Relaxed structures: HfB2 on ZnSe(110)

The contact is strained to fit the semiconductor's face, in one or more orientations, and the learned potential PET-MAD chose the terminations. DFT then relaxed each cell, with the semiconductor's middle held.

A periodic cell with two interfaces (B80Hf50Se60Zn52), relaxed in r2SCAN:
242
Lattice="0 5.6671 0 -16.029 0 0 5.2369 -2.8287 44.7905" pbc="T T T"
Zn -14.025 2.834 0
Zn -10.018 2.834 0
Zn -6.011 2.834 0
Zn -2.004 2.834 0
Se -12.022 4.25 0
Se -8.015 4.25 0
Se -4.007 4.25 0
Se 0 4.25 0
Zn -12.022 0 2.004
Zn -8.014 0 2.004
Zn -4.007 0 2.004
Zn 0 0 2.004
Se -14.025 1.417 2.004
Se -10.018 1.417 2.004
Se -6.011 1.417 2.004
Se -2.004 1.417 2.004
Zn -14.025 2.834 4.007
Zn -10.018 2.834 4.007
Zn -6.011 2.834 4.007
Zn -2.004 2.834 4.007
Se -12.022 4.25 4.007
Se -8.015 4.25 4.007
Se -4.007 4.25 4.007
Se 0 4.25 4.007
Zn -12.022 0 6.011
Zn -8.015 0 6.011
Zn -4.007 0 6.011
Zn 0 0 6.011
Se -14.025 1.417 6.011
Se -10.018 1.417 6.011
Se -6.011 1.417 6.011
Se -2.004 1.417 6.011
Se 0.005 4.223 7.94
Zn -6.019 2.814 8.039
Zn -2.013 2.824 8.004
Zn -13.995 2.854 8.01
Se -8.019 4.232 7.984
Se -4.011 4.235 8.02
Se -11.996 4.268 8.029
Zn -10.009 2.804 8.057
Zn 0.083 -0.003 9.891
Zn -8.033 -0.1 10.037
Zn -4.021 -0.011 10.024
Zn -12.011 0.088 9.986
Se -6.023 1.336 10.02
Se -1.988 1.356 9.977
Se -14.001 1.478 10.04
Se -9.993 1.436 10.116
Zn -1.892 3.071 11.653
Se 0.048 4.388 11.886
Zn -6.064 2.779 11.968
Zn -14.059 3.009 11.973
Zn -10.007 3.042 12.023
Se -7.935 4.223 12.008
Se -4.019 4.164 12.009
Se -12.047 4.41 12.035
Zn -12.149 -0.423 14.348
Zn -4.086 4.659 14.388
Se -6.213 1.925 14.611
Se -14.214 2.301 14.615
Se -10.737 2.461 14.64
Se -2.736 1.723 14.66
Se -8.964 -0.331 14.751
Se -0.959 4.582 14.79
Hf -13.891 0.648 16.619
Hf -10.694 0.655 16.625
Hf -7.512 0.697 16.616
Hf -4.326 0.736 16.601
Hf -1.151 0.71 16.644
Hf -12.349 3.478 16.583
Hf -9.155 3.512 16.613
Hf -2.683 3.548 16.644
Hf 0.495 3.514 16.627
Hf -5.872 3.562 16.625
B -12.322 1.604 18.247
B -9.12 1.617 18.249
B -10.722 4.438 18.246
B 2.112 4.435 18.25
B -4.306 -1.151 18.283
B -12.32 -0.304 18.271
B -9.115 -0.286 18.278
B 0.499 -0.263 18.259
B -5.904 -0.224 18.252
B -2.709 -0.227 18.262
B 0.51 1.626 18.263
B -5.911 1.669 18.264
B -2.714 1.675 18.278
B -10.724 2.539 18.258
B 2.106 2.543 18.261
B -7.506 2.586 18.257
B -4.31 2.607 18.259
B -1.107 2.598 18.264
B -7.517 4.475 18.252
B -1.101 4.5 18.292
Hf -10.718 0.669 19.97
Hf -7.514 0.692 19.97
Hf -4.312 0.712 19.976
Hf -1.097 0.703 19.978
Hf 2.108 0.675 19.969
Hf -12.321 3.499 19.967
Hf -9.113 3.51 19.968
Hf -5.912 3.538 19.971
Hf -2.705 3.543 19.981
Hf 0.504 3.52 19.973
B -10.717 -1.209 21.682
B -7.515 -1.199 21.687
B -4.311 -1.185 21.695
B -1.1 -1.187 21.689
B 2.11 -1.201 21.683
B -12.321 -0.271 21.69
B -9.115 -0.269 21.685
B -5.909 -0.254 21.685
B 0.503 -0.255 21.687
B -2.705 -0.245 21.687
B -12.318 1.623 21.685
B -9.117 1.63 21.683
B -5.913 1.646 21.685
B 0.507 1.638 21.689
B -2.704 1.651 21.694
B -10.716 2.561 21.688
B -7.511 2.574 21.688
B -4.307 2.589 21.689
B -1.102 2.583 21.688
B 2.106 2.566 21.682
Hf -10.715 0.678 23.394
Hf -7.512 0.683 23.396
Hf -4.309 0.697 23.398
Hf -1.101 0.699 23.395
Hf 2.108 0.688 23.394
Hf -12.319 3.515 23.395
Hf -9.116 3.513 23.395
Hf -5.911 3.525 23.398
Hf -2.704 3.534 23.396
Hf 0.505 3.529 23.394
B -10.713 -1.206 25.108
B -7.513 -1.207 25.11
B -4.31 -1.194 25.105
B -1.103 -1.183 25.097
B 2.108 -1.192 25.101
B -12.32 -0.261 25.103
B -9.116 -0.272 25.101
B -5.91 -0.263 25.106
B -2.703 -0.249 25.107
B 0.502 -0.248 25.104
B -12.316 1.632 25.101
B -9.114 1.623 25.105
B -5.913 1.635 25.108
B 0.504 1.648 25.099
B -2.706 1.65 25.108
B -10.717 2.562 25.109
B -7.511 2.564 25.104
B -4.306 2.58 25.104
B -1.101 2.59 25.102
B 2.105 2.578 25.103
Hf -10.716 0.672 26.822
Hf -7.512 0.67 26.821
Hf -4.308 0.696 26.821
Hf -1.104 0.712 26.815
Hf 2.11 0.699 26.813
Hf -12.318 3.516 26.818
Hf -9.115 3.499 26.824
Hf -5.908 3.513 26.823
Hf -2.706 3.54 26.82
Hf 0.502 3.542 26.81
B -10.711 -1.234 28.542
B -7.516 -1.228 28.544
B -4.31 -1.19 28.539
B -1.1 -1.151 28.508
B 2.105 -1.17 28.499
B -12.323 -0.267 28.531
B -9.114 -0.305 28.522
B -5.909 -0.284 28.514
B -2.698 -0.222 28.538
B 0.498 -0.229 28.528
B -12.311 1.624 28.528
B -9.116 1.604 28.545
B -5.913 1.618 28.544
B -2.705 1.669 28.526
B 0.493 1.674 28.511
B -10.716 2.541 28.531
B -7.517 2.54 28.532
B -4.299 2.587 28.533
B -1.104 2.607 28.532
B 2.1 2.596 28.529
Hf 2.055 0.706 30.146
Hf 0.522 3.545 30.146
Hf -10.684 0.647 30.173
Hf -7.486 0.657 30.166
Hf -4.305 0.697 30.175
Hf -1.12 0.737 30.187
Hf -12.327 3.513 30.165
Hf -9.141 3.477 30.209
Hf -5.948 3.514 30.178
Hf -2.666 3.564 30.165
Se 2.239 -1.09 31.998
Se -5.761 -0.329 32.04
Se 0.47 1.72 32.131
Se -3.008 1.929 32.179
Se -11.005 2.302 32.176
Se -7.529 2.463 32.152
Zn -0.891 -0.999 32.401
Zn -8.925 -0.419 32.444
Se -0.802 -1.483 34.781
Se -4.717 -1.426 34.779
Se -8.819 -1.244 34.761
Zn -2.845 2.803 34.845
Zn -10.827 3.021 34.814
Zn -6.785 3.052 34.792
Se 3.275 -1.273 34.876
Zn 1.327 3.091 35.119
Zn -4.812 -0.063 36.74
Se -10.765 1.485 36.739
Se -6.775 1.458 36.704
Zn -0.8 0.004 36.769
Zn 3.304 0.038 36.844
Zn -8.779 0.084 36.823
Se -2.794 1.359 36.786
Se 1.229 1.378 36.799
Se -8.789 -1.412 38.78
Se -4.781 -1.412 38.78
Se -0.774 -1.412 38.78
Se 3.233 -1.412 38.78
Zn -10.792 2.838 38.78
Zn -6.785 2.838 38.78
Zn -2.778 2.838 38.78
Zn 1.23 2.838 38.78
Zn -8.789 0.005 40.783
Zn -4.781 0.005 40.783
Zn -0.774 0.005 40.783
Zn 3.233 0.005 40.783
Se -10.792 1.422 40.783
Se -6.785 1.422 40.783
Se -2.778 1.422 40.783
Se 1.23 1.422 40.783
Se -8.789 -1.412 42.787
Se -4.781 -1.412 42.787
Se -0.774 -1.412 42.787
Se 3.233 -1.412 42.787
Zn -10.792 2.838 42.787
Zn -6.785 2.838 42.787
Zn -2.778 2.838 42.787
Zn 1.23 2.838 42.787
